Relaxed structures: amorphous Sb29Ge11Se60

A learned potential made each cell by melting and quenching, and DFT then relaxed it at 0 K.

A cell of the glass, with its volume free (Ge11Sb28Se59), relaxed in r2SCAN+rVV10:
98
Lattice="14.3921 0 0 0 14.3921 0 0 0 14.3921" pbc="T T T"
Sb 12.411 8.934 0.289
Se 8.376 5.656 0.407
Se 4.746 13.768 0.534
Sb 13.654 13.011 0.623
Se 11.078 2.519 0.703
Se 5.759 9.183 1.173
Se 11.211 13.348 1.463
Ge 9.322 3.847 1.586
Se 2.605 7.466 1.681
Se 13.1 6.516 2.121
Se 13.576 10.384 2.138
Se 7.816 2.098 2.187
Ge 5.721 3.242 2.164
Se 9.475 10.186 2.308
Se 1.765 3.923 2.395
Sb 8.019 6.583 2.832
Ge 4.065 8.867 2.809
Se 1.278 14.221 2.934
Ge 11.409 11.504 3.02
Se 5.775 5.296 3.343
Ge 2.421 1.921 3.522
Sb 13.81 4.198 3.495
Se 4.759 1.605 3.615
Se 9.87 4.887 3.647
Se 2.948 10.754 3.737
Sb 13.707 8.138 4.067
Se 6.579 11.764 4.145
Sb 8.446 9.989 4.698
Se 5.246 8.209 4.84
Ge 0.303 0.084 5.089
Se 12.353 0.111 5.137
Sb 2.532 6.558 5.117
Ge 4.831 10.571 5.189
Se 8.789 0.845 5.367
Se 11.448 8.549 5.404
Se 14.369 5.709 5.537
Se 1.544 2.021 5.766
Sb 12.084 11.101 5.828
Sb 7.741 3.147 5.968
Se 9.628 11.886 6.026
Se 4.028 4.824 6.368
Se 0.949 12.832 6.733
Sb 3.596 13.53 6.684
Se 8.323 6.944 6.85
Sb 10.996 4.937 6.908
Se 0.476 9.464 6.935
Sb 7.2 14.183 7.126
Se 5.885 2.041 7.415
Se 12.956 3.192 7.351
Se 4.396 11.121 7.416
Sb 2.507 8.036 7.594
Sb 12.088 0.812 7.701
Se 9.234 3.473 8.162
Sb 2.505 4.076 8.345
Sb 0.586 0.573 8.612
Sb 7.137 5.635 8.683
Se 12.021 11.094 8.66
Se 1.132 6.182 8.854
Se 11.937 6.203 8.913
Sb 10.134 8.112 8.86
Se 3.66 14.343 9.029
Se 8.691 0.066 9.217
Se 5.373 7.72 9.25
Sb 13.702 9.251 9.318
Se 8.101 10.39 9.544
Se 0.268 2.948 10.403
Se 4.136 4.291 10.462
Se 1.419 10.53 10.495
Sb 6.724 13.371 10.533
Se 8.727 6.6 10.614
Se 0.053 13.618 10.841
Ge 3.675 6.766 10.984
Sb 10.023 10.986 11.25
Sb 6.996 8.639 11.26
Se 11.305 8.692 11.303
Se 5.329 1.078 11.433
Se 11.279 1.12 11.502
Ge 13.603 1.231 11.733
Sb 2.347 2.997 12.157
Se 8.32 3.31 12.321
Se 12.038 4.83 12.284
Se 5.3 11.043 12.293
Se 8.335 13.475 12.61
Ge 0.587 10.431 12.686
Ge 10.554 3.027 12.774
Sb 3.552 13.06 12.82
Se 5.309 6.599 12.922
Se 1.524 5.245 13.074
Se 12.795 11.43 13.092
Se 0.136 8.203 13.338
Se 8.79 9.807 13.339
Sb 6.586 1.334 13.693
Se 0.014 1.663 13.928
Sb 3.841 8.505 13.891
Sb 13.718 4.262 14.205
Sb 7.065 11.711 14.175
Se 2.017 11.417 14.318
Se 4.887 3.333 14.367

A cell of the glass, with its volume free (Ge11Sb30Se61), relaxed in r2SCAN+rVV10:
102
Lattice="14.6285 0 0 0 14.6285 0 0 0 14.6285" pbc="T T T"
Se 4.905 3.611 0.135
Sb 5.623 6.079 0.193
Sb 14.227 8.132 0.824
Se 11.285 0.364 0.854
Ge 11.186 6.014 0.936
Se 6.378 10.202 1.126
Se 0.113 0.481 1.243
Se 1.994 7.165 1.254
Ge 9.799 13.25 1.386
Se 9.915 4.08 1.538
Ge 6.236 12.504 1.702
Se 9.818 7.717 1.813
Se 13.299 5.981 2.001
Sb 13.981 12.21 1.987
Se 10.688 11.183 2.115
Se 4.174 0.993 2.39
Se 7.875 14.093 2.415
Se 1.94 12.391 2.692
Sb 4.446 3.522 2.806
Sb 12.28 1.697 2.907
Se 14.137 9.639 2.878
Ge 1.896 0.586 3.175
Se 6.982 3.034 3.3
Sb 8.93 5.762 3.351
Se 1.165 3.003 3.602
Sb 4.066 10.083 3.63
Se 5.166 12.437 3.828
Se 10.155 1.79 4.536
Se 13.101 14.358 4.515
Se 11.14 5.154 4.688
Sb 11.124 11.121 4.715
Se 2.056 7.432 4.776
Se 5.829 8.549 4.877
Sb 6.088 1.47 5.242
Sb 1.118 12.353 5.188
Se 9.596 9.111 5.344
Sb 12.618 7.577 5.411
Se 9.415 12.874 5.53
Sb 0.253 5.708 5.679
Sb 7.371 10.419 5.748
Se 2.547 14.592 5.652
Ge 11.049 14.599 5.708
Sb 1.858 2.636 6.006
Se 4.372 3.337 5.978
Se 3.117 10.892 6.042
Se 14.111 9.639 6.515
Se 7.954 6.264 6.673
Ge 1.815 8.722 6.743
Se 7.763 2.531 6.904
Se 12.982 3.377 6.963
Sb 10.391 4.956 7.185
Se 5.981 13.844 7.642
Se 11.77 7.099 7.853
Sb 13.999 0.276 7.982
Se 11.429 14.484 8.063
Se 7.208 9.952 8.339
Sb 0.527 6.598 8.45
Sb 3.935 8.208 8.534
Se 0.278 12.439 8.489
Se 3.037 5.797 8.632
Sb 12.818 10.907 8.622
Se 2.435 0.523 8.817
Sb 8.434 7.62 8.774
Sb 7.661 0.925 8.968
Sb 14.391 3.876 9.034
Ge 4.551 14.246 9.477
Sb 9.464 11.649 9.646
Se 6.232 7.258 10.203
Se 8.461 3.775 10.3
Se 4.387 12.027 10.388
Se 13.84 0.995 10.511
Se 5.593 1.46 10.519
Se 12.314 4.522 10.495
Se 13.527 9.293 10.531
Se 2.502 8.851 10.567
Se 11.773 12.451 10.947
Se 7.636 13.037 10.933
Ge 1.567 1.111 10.963
Se 9.428 9.598 11.211
Sb 6.237 4.863 11.291
Sb 2.072 11.333 11.437
Se 2.346 3.282 11.511
Se 10.652 0.889 11.607
Se 0.445 6.674 12.247
Sb 11.775 10.197 12.266
Sb 9.511 3.027 12.632
Ge 13.3 5.109 12.563
Ge 8.876 14.299 12.572
Se 4.093 6.782 12.832
Se 1.987 14.319 12.799
Se 11.379 6.406 13.237
Se 7.676 5.735 13.284
Sb 5.453 11.008 13.35
Sb 14.034 14.278 13.499
Se 7.681 1.424 13.607
Ge 2.071 5.927 13.845
Se 2.929 10.604 13.799
Se 13.789 3.256 13.928
Se 9.317 12.358 13.873
Sb 1.862 3.232 14.09
Se 14.141 11.708 14.051
Se 5.332 13.425 14.343

A cell of the glass, with its volume free (Ge11Sb28Se59), relaxed in r2SCAN+rVV10:
98
Lattice="14.3401 0 0 0 14.3401 0 0 0 14.3401" pbc="T T T"
Se 2.395 3.74 0.004
Sb 1.532 9.989 0.138
Se 10.234 7.173 0.241
Se 9.399 10.898 0.228
Se 2.954 7.75 0.269
Se 3.699 11.376 0.421
Se 6.547 8.062 0.583
Se 13.357 5.497 1.224
Sb 8.414 5.63 1.314
Sb 12.392 3.108 1.428
Se 6.97 13.371 1.581
Sb 8.647 1.521 1.836
Se 10.967 0.102 1.863
Se 5.918 2.854 1.98
Sb 1.479 5.25 2.123
Se 12.538 11.248 2.08
Se 1.039 13.674 2.43
Se 10.091 3.913 2.543
Sb 8.238 11.129 2.553
Se 4.494 5.92 2.83
Se 1.174 9.577 2.834
Sb 12.546 8.714 2.973
Ge 10.56 12.458 3.071
Se 1.975 3.001 3.446
Se 9.921 8.956 3.706
Se 5.703 9.264 3.652
Ge 6.47 13.994 3.833
Se 4.28 0.488 3.944
Sb 0.133 11.752 3.931
Sb 0.138 1.257 4.018
Se 8.137 1.23 4.379
Sb 5.491 4.084 4.449
Sb 3.53 7.687 4.569
Se 7.81 5.124 4.779
Se 0.991 6.417 5.043
Sb 12.391 4.68 5.445
Ge 5.3 10.714 5.42
Se 11.183 12.522 5.368
Se 13.03 9.151 5.507
Se 3.04 11.485 5.521
Se 7.04 12.36 5.455
Se 10.763 2.604 5.627
Ge 10.844 10.145 5.587
Ge 3.399 13.827 5.902
Se 1.209 0.348 6.224
Se 4.715 6.162 6.306
Sb 7.6 8.219 6.343
Sb 1.938 4.677 6.682
Se 11.094 6.391 6.966
Se 13.925 3.569 7.174
Sb 8.719 4.538 7.339
Se 9.404 9.876 7.407
Se 5.651 9.587 7.479
Ge 11.113 1.557 7.775
Se 4.789 14.145 7.803
Se 12.939 0.271 7.892
Se 9.044 0.389 8.127
Se 7.632 6.693 8.489
Sb 2.299 10.015 8.793
Se 1.844 6.197 8.872
Se 1.33 12.387 8.911
Sb 4.427 6.664 9.046
Se 4.921 3.938 9.068
Sb 12.218 5.407 9.237
Se 13.545 8.797 9.169
Se 11.659 11.894 9.165
Se 10.71 3.244 9.506
Se 7.51 11.856 9.466
Ge 3.143 13.813 9.528
Ge 9.6 12.983 9.647
Sb 7.443 3.275 9.797
Se 1.983 1.478 10.148
Sb 11.16 9.495 10.237
Ge 3.523 3.11 10.981
Se 12.658 0.265 11.145
Se 14.164 3.915 11.106
Se 10.721 6.342 11.155
Sb 8.117 5.777 11.345
Se 2.243 9.237 11.266
Se 4.447 12.916 11.317
Sb 14.077 8.095 11.594
Se 8.198 9.247 11.645
Se 4.924 6.229 11.807
Se 9.572 13.363 12.012
Sb 2.042 5.107 12.114
Sb 7.485 11.813 12.077
Ge 13.191 2.202 12.379
Se 5.138 2.155 12.465
Se 0.846 12.245 12.481
Se 12.366 9.816 12.577
Sb 4.75 8.618 12.914
Sb 2.91 13.509 13.376
Se 11.229 2.987 13.485
Se 8.054 4.11 13.532
Sb 13.107 13.473 13.484
Ge 8.576 8.759 13.93
Se 0.171 1.288 14.147
Sb 5.268 4.197 14.127

A cell of the glass, with its volume free (Ge11Sb30Se61), relaxed in r2SCAN+rVV10:
102
Lattice="14.6439 0 0 0 14.6439 0 0 0 14.6439" pbc="T T T"
Se 0.692 10.032 0.016
Se 1.678 4.058 0.606
Se 12.346 0.798 0.851
Se 8.655 14.228 1.023
Sb 3.814 9.931 1.097
Se 10.407 3.931 1.37
Se 11.971 8.193 1.351
Se 3.324 12.506 1.362
Ge 4.803 3.786 1.535
Se 7.75 8.386 1.929
Sb 13.153 6.004 2.067
Se 3.609 1.859 2.239
Se 6.955 3.129 2.354
Ge 1.948 5.339 2.537
Se 0.749 7.36 2.538
Se 4.278 5.862 2.648
Se 6.557 12.152 2.583
Sb 10.574 1.776 2.947
Se 10.342 11.262 2.926
Ge 8.155 10.472 3.041
Se 13.915 13.132 3.143
Sb 5.844 0.998 3.403
Sb 0.373 2.004 3.417
Sb 0.632 10.869 3.429
Sb 11.119 8.844 3.735
Se 3.634 9.598 3.732
Sb 7.401 5.517 4.44
Se 12.023 5.784 4.412
Ge 5.381 11.092 4.377
Se 12.61 2.003 4.537
Se 1.278 4.194 4.506
Se 9.155 3.505 4.923
Se 13.329 9.598 4.869
Se 9.031 14.443 5.028
Se 7.24 9.766 5.151
Ge 14.61 13.521 5.381
Se 1.309 0.848 5.529
Se 5.62 1.861 5.818
Se 1.396 11.687 5.781
Sb 4.861 4.809 5.919
Sb 13.893 6.684 6.014
Se 4.953 12.768 5.959
Se 8.678 6.927 6.183
Se 3.776 7.291 6.365
Sb 8.199 1.682 6.627
Se 10.362 10.716 6.662
Sb 8.575 12.58 6.983
Se 12.865 13.791 6.953
Se 14.33 4.378 7.405
Sb 12.077 2.686 7.6
Sb 9.983 4.445 7.726
Sb 4.586 10.839 7.765
Sb 12.619 11.336 7.763
Se 12.142 7.293 7.869
Sb 6.95 7.297 8.099
Se 6.033 4.844 8.281
Se 1.147 8.69 8.425
Se 2.752 2.863 8.623
Sb 2.964 6.814 8.765
Se 9.712 14.107 8.773
Se 5.963 0.569 9.199
Sb 1.475 0.656 9.18
Se 3.077 12.333 9.198
Se 6.646 11.397 9.268
Sb 13.498 5.756 9.515
Se 11.44 3.941 9.906
Se 8.745 7.046 9.958
Se 4.53 8.497 10.13
Se 10.037 10.318 10.138
Sb 11.366 12.558 10.062
Se 13.927 1.45 10.339
Sb 4.505 2.311 10.496
Sb 5.14 13.171 10.583
Ge 0.679 9.167 10.723
Se 0.006 11.431 10.786
Se 7.743 3.752 11.333
Se 2.815 0.499 11.465
Se 1.418 4.568 11.589
Ge 2.887 9.007 11.829
Sb 7.15 6.252 11.85
Se 13.762 7.906 11.904
Se 8.379 13.144 11.991
Ge 8.92 10.793 12.135
Sb 0.255 2.434 12.541
Se 10.214 1.526 12.586
Se 6.972 9.56 12.746
Se 3.709 11.061 12.794
Se 12.895 4.088 13.121
Sb 13.453 11.404 13.129
Se 5.689 0.853 13.433
Se 3.161 7.248 13.391
Sb 0.761 6.181 13.584
Se 9.062 6.44 13.64
Se 0.113 13.567 13.655
Sb 7.373 2.851 13.766
Se 5.131 4.244 13.886
Sb 10.564 13.952 13.905
Se 10.214 10.281 14.063
Sb 6.779 13.259 14.114
Ge 1.886 12.014 14.187
Ge 11.457 2.665 14.298
Ge 8.515 8.634 14.356

A cell of the glass, with its volume free (Ge11Sb28Se59), relaxed in r2SCAN+rVV10:
98
Lattice="14.3651 0 0 0 14.3651 0 0 0 14.3651" pbc="T T T"
Sb 2.203 11.796 0.02
Sb 12.283 2.94 0.286
Se 0.253 4.119 0.27
Sb 4.533 4.674 0.25
Se 12.481 7.698 0.25
Se 10.25 13.362 0.47
Se 3.436 2.314 0.564
Sb 7.39 7.908 1.041
Se 0.102 12.987 1.106
Sb 8.322 3.086 1.165
Se 7.75 10.516 1.209
Se 2.053 6.663 1.262
Se 6.999 0.862 1.559
Ge 3.808 8.219 1.658
Se 9.699 6.052 2.131
Se 3.314 10.463 2.093
Se 6.645 4.311 2.786
Ge 12.022 7.29 2.813
Sb 11.318 13.054 2.809
Se 11.422 10.464 2.918
Se 3.483 13.7 2.987
Ge 1.161 13.916 3.03
Se 0.198 1.734 3.138
Se 12.831 4.898 3.059
Sb 5.04 2.257 3.244
Se 10.144 1.997 3.281
Se 5.233 7.45 3.45
Sb 8.877 10.361 3.59
Se 0.316 8.209 3.764
Se 8.746 12.999 3.754
Sb 0.899 5.644 3.976
Sb 10.584 4.123 4.53
Se 5.883 11.245 4.668
Se 3.53 3.721 5.033
Sb 3.249 11.637 5.03
Se 0.254 12.812 4.982
Se 6.667 1.271 5.082
Ge 5.391 9.03 5.331
Sb 13.586 0.922 5.44
Se 11.55 7.422 6.047
Ge 13.879 7.98 6.014
Se 7.308 7.888 6.242
Se 12.065 3.31 6.486
Se 3.422 9.172 6.524
Sb 8.172 13.108 6.454
Se 0.628 5.951 6.626
Se 10.148 0.424 6.73
Sb 4.381 5.641 6.663
Se 1.223 1.813 6.793
Sb 4.99 1.886 6.945
Se 9.709 10.979 6.902
Se 3.988 13.233 7.003
Se 6.376 4.095 7.453
Se 0.011 9.658 7.581
Se 9.206 5.39 7.66
Ge 8.112 9.491 7.828
Sb 11.79 5.548 7.885
Sb 1.703 13.965 8.025
Se 6.9 0.856 8.691
Se 3.117 4.912 8.773
Se 6.391 10.758 8.9
Ge 0.526 7.678 9.038
Sb 10.408 0.346 9.324
Se 13.04 0.43 9.318
Se 9.446 8.623 9.6
Se 3.03 1.136 9.71
Ge 5.286 4.319 9.846
Se 10.59 2.912 9.967
Se 6.162 6.675 9.977
Sb 8.665 6.152 10.124
Sb 5.121 13.997 10.105
Sb 3.32 11.138 10.228
Se 2.409 8.638 10.417
Se 0.051 4.029 10.493
Se 12.905 7.86 10.626
Ge 12.781 2.343 10.732
Sb 7.064 9.887 11.282
Ge 7.247 2.692 11.42
Sb 14.116 10.579 11.411
Se 1.507 12.617 11.457
Se 8.822 11.805 11.706
Se 3.245 4.839 12.238
Se 5.37 1.124 12.266
Se 4.87 11.111 12.301
Sb 13.701 6.091 12.423
Se 12.387 12.22 12.382
Se 9.008 1.236 12.649
Se 12.88 1.205 12.814
Sb 1.699 2.774 12.905
Se 10.824 4.474 13.012
Sb 2.032 7.41 12.95
Se 8.839 7.7 13.159
Se 6.858 4.257 13.394
Sb 10.444 10.986 13.638
Sb 7.265 14.006 13.594
Se 0.616 9.749 13.821
Se 5.144 7.935 14.031
Ge 10.5 6.439 14.321

A cell of the glass, with its volume free (Ge11Sb30Se61), relaxed in r2SCAN+rVV10:
102
Lattice="14.5692 0 0 0 14.5692 0 0 0 14.5692" pbc="T T T"
Se 6.403 0.078 0.287
Sb 5.813 10.226 0.342
Se 7.197 6.491 0.435
Se 10.626 13.315 0.354
Sb 11.228 5.675 0.6
Sb 6.392 3.988 0.827
Se 8.916 3.191 0.98
Se 13.421 6.931 1.008
Ge 9.385 11.408 1.173
Se 14.087 11.801 1.544
Se 13.15 1.131 1.814
Se 3.344 2.112 1.802
Ge 4.744 0.183 1.995
Se 3.487 6.503 1.974
Se 10.777 9.664 1.989
Ge 12.428 13.475 1.963
Sb 8.18 0.105 2.247
Se 3.526 12.687 2.219
Se 6.409 8.882 2.468
Sb 3.835 9.014 2.743
Se 7.956 12.17 2.917
Se 0.78 4.097 3.207
Se 6.628 4.677 3.337
Ge 13.542 5.849 3.313
Se 9.932 6.67 3.537
Sb 12.812 10.585 3.459
Se 6.14 0.628 3.881
Ge 2.095 5.893 3.893
Se 11.517 3.395 4.024
Se 11.767 12.864 4.137
Se 0.542 7.617 4.253
Ge 2.551 12.914 4.386
Se 1.117 0.214 4.5
Sb 4.66 3.511 4.568
Sb 9.088 8.88 4.601
Se 1.507 10.813 4.747
Sb 9.218 2.422 4.922
Ge 11.012 5.372 5.269
Sb 5.363 10.93 5.316
Se 3.646 5.694 5.662
Se 4.168 13.115 6.097
Se 11.186 9.443 6.172
Se 9.877 0.302 6.428
Se 9.142 4.429 6.521
Se 13.104 1.507 6.648
Ge 0.115 14.355 6.635
Se 7.559 11.417 6.703
Sb 6.415 3.171 6.85
Sb 12.865 6.892 6.785
Se 7.941 7.765 6.801
Se 4.235 9.289 7.059
Sb 7.461 14.026 7.059
Se 13.745 12.259 7.161
Sb 1.584 11.028 7.417
Sb 2.531 2.442 7.613
Se 14.276 4.824 7.891
Ge 9.845 8.476 7.943
Se 4.855 1.441 7.965
Se 1.7 0.116 8.385
Se 5.84 5.225 8.36
Se 0.418 8.904 8.362
Sb 12.052 0.748 8.934
Sb 1.76 6.243 8.871
Se 11.306 6.851 8.889
Se 10.872 3.07 9.142
Sb 5.572 10.047 9.156
Se 4.478 12.367 9.419
Se 8.246 13.613 9.507
Se 9.484 9.943 9.741
Se 2.497 3.749 9.949
Sb 12.007 10.544 9.865
Sb 7.554 1.444 10.377
Sb 12.863 4.068 10.427
Se 13.98 1.75 10.498
Sb 5.085 4.223 10.581
Se 4 8.452 10.651
Se 0.319 12.455 10.737
Se 0.707 6.649 11.224
Se 11.189 12.576 11.241
Sb 1.371 9.175 11.362
Se 7.253 7.899 11.489
Se 5.365 0.754 11.559
Sb 5.841 12.716 11.622
Se 8.253 4.422 11.79
Sb 2.173 13.899 11.834
Se 13.006 9.492 12.149
Se 9.217 0.832 12.348
Sb 13.247 12.057 12.743
Ge 8.405 6.495 12.952
Sb 5.159 7.84 13.102
Se 3.708 12.228 13.084
Ge 9.459 2.984 13.246
Se 11.754 3.662 13.301
Se 10.571 7.346 13.309
Se 3.731 4.778 13.451
Sb 13.527 1.087 13.767
Sb 2.767 2.325 13.779
Se 0.362 3.282 13.897
Se 8.303 10.508 13.867
Se 2.16 8.771 13.95
Se 1.119 14.186 14.198
Sb 1.703 6.252 14.431
